Relaxed structures: P4/nmm PaAs2(001) on P21/c Ag2SiS3(001)

5 cells of PaAs2(001) on 2 of Ag2SiS3(001), with [120] along [110]; the film is strained by +4.6% and +4.2% in the plane and −3.1% along its normal. The learned potential PET-MAD placed the film on the substrate, for up to three pairs of terminations. DFT then relaxed up to 6 Å on each side of the interface, with the rest of the substrate held and the rest of the film rigid, and the same atoms of each slab alone.

The interface (32 Ag, 40 As, 20 Pa, 48 S and 16 Si atoms), relaxed in r2SCAN+rVV10:
156
Lattice="6.5875 6.6115 0 -6.5875 6.6115 0 0 0 50.4" pbc="T T F"
Ag -2.285 3.221 6.738
Ag -2.285 9.833 6.738
S -0.425 1.69 6.899
S -4.018 4.848 6.873
S 2.569 4.848 6.873
S -0.425 8.301 6.899
Ag 0.416 3.919 7.74
Ag 0.416 10.531 7.74
S -3.489 7.799 8.53
S 3.099 7.799 8.53
Si -3.353 5.642 8.692
Si 3.235 5.642 8.692
Si -1.311 7.685 8.696
Si 5.276 7.685 8.696
S -1.199 5.536 8.966
S 5.388 5.536 8.966
Ag 1.721 2.577 10.114
Ag 1.721 9.189 10.114
S -4.321 4.996 10.447
S 2.267 4.996 10.447
S -0.692 2.011 10.468
S -0.692 8.623 10.468
Ag -2.392 3.529 11.605
Ag -5.782 6.835 11.636
Ag 0.806 6.835 11.636
Ag -2.392 10.14 11.605
S -3.848 8.288 12.733
S 2.739 8.288 12.733
S -0.908 5.317 12.785
S -0.908 11.929 12.785
Ag -3.317 5.88 13.265
Ag 3.27 5.88 13.265
S -0.403 2.176 14.225
S -0.403 8.787 14.225
Si 1.756 2.28 14.484
Si -0.293 4.332 14.522
Si 1.756 8.891 14.484
Si -0.293 10.943 14.522
S 1.866 4.436 14.781
S 1.866 11.047 14.781
Ag -1.807 7.343 15.742
Ag 4.781 7.343 15.742
S -4.216 7.906 16.222
S 2.371 7.906 16.222
S -1.276 4.935 16.273
S -1.276 11.547 16.273
Ag -2.732 3.083 17.401
Ag -5.93 6.388 17.37
Ag 0.658 6.388 17.37
Ag -2.732 9.694 17.401
S -0.799 1.629 18.497
S -4.446 4.6 18.549
S 2.142 4.6 18.549
S -0.798 8.241 18.497
Ag -0.268 4.037 19.029
Ag -0.268 10.649 19.029
S -3.94 7.742 19.989
S 2.647 7.742 19.989
Si -1.782 7.638 20.249
Si 4.806 7.638 20.249
Si -3.831 5.585 20.286
Si 2.757 5.585 20.286
S -1.672 5.482 20.546
S 4.916 5.482 20.546
Ag 1.243 2.574 21.506
Ag 1.243 9.186 21.506
S -1.167 2.011 21.986
S -4.814 4.982 22.038
S 1.774 4.982 22.038
S -1.167 8.623 21.986
Ag -2.88 3.529 23.134
Ag -2.88 10.14 23.134
Ag -6.27 6.835 23.165
Ag 0.318 6.835 23.165
S 2.361 8.191 23.912
S -1.399 5.144 24.36
S 5.31 5.356 24.456
Ag 2.921 5.844 24.54
S 1.981 2.007 24.68
Ag -2.866 7.019 25.171
S 1.849 11.152 25.634
Si 1.659 8.998 25.699
S -0.503 8.879 25.865
Si -0.264 11.018 26.045
S 1.315 5.1 26.265
Si -0.834 4.73 26.354
Si 1.593 2.955 26.544
Ag 4.597 7.031 26.72
S -0.523 2.688 27.131
S 2.563 8.269 27.43
S -1.893 6.031 27.633
S -3.441 9.457 27.915
S -0.618 11.87 27.902
Ag -4.381 5.373 28.305
Ag 0.083 7.769 28.275
Ag 2.289 5.803 28.552
As -5.025 7.442 30.095
As 0.357 4.882 30.223
As 2.895 10.19 30.207
As 4.156 6.301 30.308
As -0.966 8.812 30.311
Pa 2.917 3.476 30.721
Pa -2.336 6.145 30.718
Pa -1 2.268 30.808
Pa 0.253 11.51 30.788
Pa 1.599 7.53 31.199
As -0.312 0.317 32.975
As 1.015 2.806 32.969
As -1.685 4.254 32.987
As 2.364 5.32 33.03
As -4.359 5.629 32.976
As -0.553 6.756 33.041
As -3.072 8.057 32.962
As 3.777 8.307 33.033
As 0.873 9.705 33.05
As -1.734 10.808 33.004
Pa 0.292 4.877 35.186
Pa 4.244 6.199 35.186
Pa -4.978 7.522 35.186
Pa -1.026 8.844 35.186
Pa 2.927 10.166 35.186
As -1.026 2.233 35.841
As 2.926 3.556 35.841
As -2.344 6.2 35.841
As 1.609 7.523 35.841
As 0.291 11.49 35.841
As 0.29 4.877 38.07
As 4.243 6.199 38.07
As -4.98 7.522 38.07
As -1.027 8.844 38.07
As 2.925 10.166 38.07
Pa -1.028 2.229 38.726
Pa 2.924 3.551 38.726
Pa -2.346 6.196 38.726
Pa 1.607 7.518 38.726
Pa 0.289 11.485 38.726
As 0.945 2.881 40.903
As -1.677 4.208 40.899
As -4.325 5.526 40.903
As 2.275 5.531 40.899
As -0.373 6.848 40.903
As 6.228 6.853 40.899
As -2.995 8.175 40.899
As 3.58 8.171 40.903
As 0.958 9.498 40.899
As -1.69 10.815 40.903
Pa 0.298 4.881 43.021
Pa 4.25 6.204 43.021
Pa -4.972 7.526 43.021
Pa -1.02 8.848 43.021
Pa 2.933 10.171 43.021
As -1.016 2.235 43.743
As 2.937 3.558 43.743
As -2.333 6.202 43.743
As 1.62 7.525 43.743
As 0.302 11.492 43.743

The strained slab of P4/nmm PaAs2(001) alone (40 As and 20 Pa atoms), relaxed in r2SCAN+rVV10:
60
Lattice="6.5875 6.6115 0 -6.5875 6.6115 0 0 0 26.88" pbc="T T F"
As -3.591 3.605 6.632
As 0.362 4.928 6.632
As 4.314 6.25 6.632
As -4.908 7.572 6.632
As -0.956 8.895 6.632
Pa -0.955 2.285 7.373
Pa 2.997 3.607 7.373
Pa -2.273 6.252 7.373
Pa 1.679 7.574 7.373
Pa 0.362 11.541 7.373
As -0.299 0.3 9.491
As 1.024 2.945 9.494
As -1.616 4.266 9.491
As -4.246 5.59 9.494
As 2.336 5.589 9.491
As -0.293 6.912 9.494
As -2.934 8.233 9.491
As 3.659 8.234 9.494
As 1.019 9.556 9.491
As -1.611 10.879 9.494
Pa -3.588 3.605 11.668
Pa 0.364 4.927 11.668
Pa 4.317 6.25 11.668
Pa -4.906 7.572 11.668
Pa -0.953 8.894 11.668
As -0.954 2.284 12.324
As 2.999 3.606 12.324
As -2.271 6.251 12.324
As 1.681 7.573 12.324
As 0.364 11.54 12.324
As -3.589 3.605 14.552
As 0.363 4.928 14.552
As 4.316 6.25 14.552
As -4.907 7.572 14.552
As -0.954 8.894 14.552
Pa -0.956 2.28 15.208
Pa 2.997 3.602 15.208
Pa -2.273 6.247 15.208
Pa 1.679 7.569 15.208
Pa 0.362 11.536 15.208
As -0.287 0.292 17.382
As 1.018 2.932 17.385
As -1.605 4.259 17.382
As -4.252 5.576 17.385
As 2.348 5.581 17.382
As -0.3 6.899 17.385
As -2.922 8.226 17.382
As 3.653 8.221 17.385
As 1.03 9.548 17.382
As -1.617 10.866 17.385
Pa -3.582 3.61 19.503
Pa 0.37 4.932 19.503
Pa 4.323 6.254 19.503
Pa -4.9 7.577 19.503
Pa -0.947 8.899 19.503
As -0.943 2.286 20.225
As 3.01 3.608 20.225
As -2.26 6.253 20.225
As 1.692 7.575 20.225
As 0.375 11.542 20.225

The interface (32 Ag, 40 As, 20 Pa, 48 S and 16 Si atoms), relaxed in r2SCAN+rVV10:
156
Lattice="6.5875 6.6115 0 -6.5875 6.6115 0 0 0 50.4" pbc="T T F"
S -0.57 1.668 6.849
Ag -5.535 6.537 6.773
Ag 1.052 6.537 6.773
S -0.57 8.28 6.849
S -4.018 4.672 6.993
S 2.569 4.672 6.993
Ag 0.326 3.821 7.78
Ag 0.326 10.433 7.78
S -3.502 7.777 8.555
S 3.085 7.777 8.555
Si -1.341 7.645 8.69
Si 5.247 7.645 8.69
Si -3.387 5.605 8.76
Si 3.2 5.605 8.76
S -1.24 5.491 9.002
S 5.347 5.491 9.002
Ag 1.731 2.574 10.145
Ag 1.731 9.185 10.145
S -0.695 2.005 10.439
S -0.695 8.616 10.439
S -4.335 4.991 10.533
S 2.252 4.991 10.533
Ag -2.392 3.529 11.632
Ag -2.392 10.14 11.632
Ag -5.782 6.835 11.663
Ag 0.806 6.835 11.663
S -0.908 5.317 12.811
S -3.848 8.288 12.759
S 2.739 8.288 12.759
S -0.908 11.929 12.811
Ag -3.317 5.88 13.291
Ag 3.27 5.88 13.291
S -0.403 2.176 14.251
S -0.403 8.787 14.251
Si 1.756 2.28 14.511
Si -0.293 4.332 14.548
Si 1.756 8.891 14.511
Si -0.293 10.943 14.548
S 1.866 4.436 14.807
S 1.866 11.047 14.807
Ag -1.807 7.343 15.768
Ag 4.781 7.343 15.768
S -4.216 7.906 16.248
S 2.371 7.906 16.248
S -1.276 4.935 16.3
S -1.276 11.547 16.3
Ag -2.732 3.083 17.427
Ag -5.93 6.388 17.396
Ag 0.658 6.388 17.396
Ag -2.732 9.694 17.427
S -0.799 1.629 18.523
S -0.798 8.241 18.523
S -4.446 4.6 18.575
S 2.142 4.6 18.575
Ag -0.268 4.037 19.055
Ag -0.268 10.649 19.055
S -3.94 7.742 20.016
S 2.647 7.742 20.016
Si -3.831 5.585 20.312
Si 2.757 5.585 20.312
Si -1.782 7.638 20.275
Si 4.806 7.638 20.275
S -1.672 5.482 20.572
S 4.916 5.482 20.572
Ag 1.243 2.574 21.532
Ag 1.243 9.186 21.532
S -1.167 2.011 22.012
S -1.167 8.623 22.012
S -4.814 4.982 22.064
S 1.774 4.982 22.064
Ag -2.88 3.529 23.16
Ag -6.27 6.835 23.191
Ag 0.318 6.835 23.191
Ag -2.88 10.14 23.16
S 2.215 8.249 24.042
S 5.038 5.453 24.304
S -4.271 8.336 24.337
Ag -3.696 5.9 24.403
S -1.192 5.153 24.625
Ag 2.789 5.934 25.371
Si 1.077 8.906 25.665
S -1.1 9.076 25.829
S -0.627 1.837 25.925
S 1.43 11.037 25.998
Si -0.744 11.253 26.056
Si 1.509 2.07 26.263
Si -0.687 3.936 26.318
Ag -2.12 6.567 26.673
S 1.43 4.191 26.827
S 1.536 7.59 27.219
S -4.191 7.46 27.725
S -2.154 4.168 27.816
S 5.2 5.569 27.794
Ag 4.167 7.963 27.985
Ag -1.096 8.457 28.446
Ag 1.723 9.756 28.473
As 0.34 2.287 30.059
As -0.854 6.336 30.145
As -2.248 10.097 30.205
As 3.025 7.54 30.288
As 1.642 11.477 30.251
Pa 5.594 6.236 30.646
Pa -3.624 7.561 30.633
Pa -2.2 3.602 30.682
Pa 1.7 4.837 30.809
Pa 0.352 8.876 31.227
As -1.488 1.654 32.927
As 2.297 2.793 32.931
As -0.248 4.153 32.932
As -2.919 5.574 32.94
As 3.736 5.554 32.946
As -5.63 6.948 32.908
As 1.133 6.665 32.998
As -1.861 8.086 32.985
As 2.586 9.639 32.997
As -0.396 11.08 32.991
Pa 0.381 2.25 35.138
Pa -0.937 6.217 35.138
Pa 3.016 7.539 35.138
Pa -2.254 10.184 35.138
Pa 1.698 11.506 35.138
As -2.255 3.574 35.794
As 1.698 4.896 35.794
As 5.65 6.218 35.794
As -3.572 7.54 35.794
As 0.38 8.863 35.794
As 0.38 2.25 38.022
As -0.938 6.217 38.022
As 3.015 7.539 38.022
As -2.255 10.184 38.022
As 1.697 11.506 38.022
Pa -2.257 3.569 38.678
Pa 1.696 4.891 38.678
Pa 5.648 6.214 38.678
Pa -3.574 7.536 38.678
Pa 0.378 8.858 38.678
As 2.364 2.904 40.851
As -0.283 4.221 40.855
As -2.906 5.548 40.851
As 3.669 5.544 40.855
As -5.553 6.866 40.855
As 1.047 6.871 40.851
As -1.601 8.188 40.855
As 4.999 8.193 40.851
As 2.352 9.511 40.855
As -0.271 10.838 40.851
Pa 0.387 2.255 42.973
Pa -0.931 6.221 42.973
Pa 3.022 7.544 42.973
Pa -2.248 10.188 42.973
Pa 1.704 11.511 42.973
As -2.244 3.575 43.695
As 1.709 4.898 43.695
As 5.661 6.22 43.695
As -3.561 7.542 43.695
As 0.391 8.865 43.695
